Relaxed structures: Rb5NaSe3

In Rb5NaSe3, every Rb atom was replaced by K or Cs. Each began in the structure of Rb5NaSe3, and the atoms and the lattice relaxed within its symmetry.

Rb5NaSe3 (P-62m), unstable to distortion according to a learned potential, relaxed in r2SCAN (VASP):
{"group": "P-62m", "cell": {"a": 9.275, "c": 4.956}, "sites": [["Na", "1a", 0, 0, 0], ["Rb", "2c", "1/3", "2/3", 0], ["Rb", "3g", 0, 0.2872, 0.5], ["Se", "3f", 0, 0.7035, 0]]}

K5NaSe3 (P-62m), unstable to distortion according to a learned potential, relaxed in PBE (GPAW):
{"group": "P-62m", "cell": {"a": 8.984, "c": 4.798}, "sites": [["K", "2c", "1/3", "2/3", 0], ["K", "3g", 0, 0.288, 0.5], ["Na", "1a", 0, 0, 0], ["Se", "3f", 0, 0.6946, 0]]}

Cs5NaSe3 (P-62m), unstable to distortion according to a learned potential, relaxed in r2SCAN (VASP):
{"group": "P-62m", "cell": {"a": 9.635, "c": 5.16}, "sites": [["Cs", "2c", "1/3", "2/3", 0], ["Cs", "3g", 0, 0.289, 0.5], ["Na", "1a", 0, 0, 0], ["Se", "3f", 0, 0.712, 0]]}

K5NaSe3 (P-62m), held on the lattice of Rb5NaSe3, relaxed in r2SCAN (VASP):
{"group": "P-62m", "cell": {"a": 9.276, "c": 4.956}, "sites": [["K", "2c", "1/3", "2/3", 0], ["K", "3g", 0, 0.2744, 0.5], ["Na", "1a", 0, 0, 0], ["Se", "3f", 0, 0.7013, 0]]}

K5NaSe3 (P-62m), held on the lattice of Rb5NaSe3, relaxed in PBE (GPAW):
{"group": "P-62m", "cell": {"a": 9.36, "c": 5.059}, "sites": [["K", "2c", "1/3", "2/3", 0], ["K", "3g", 0, 0.2707, 0.5], ["Na", "1a", 0, 0, 0], ["Se", "3f", 0, 0.7014, 0]]}
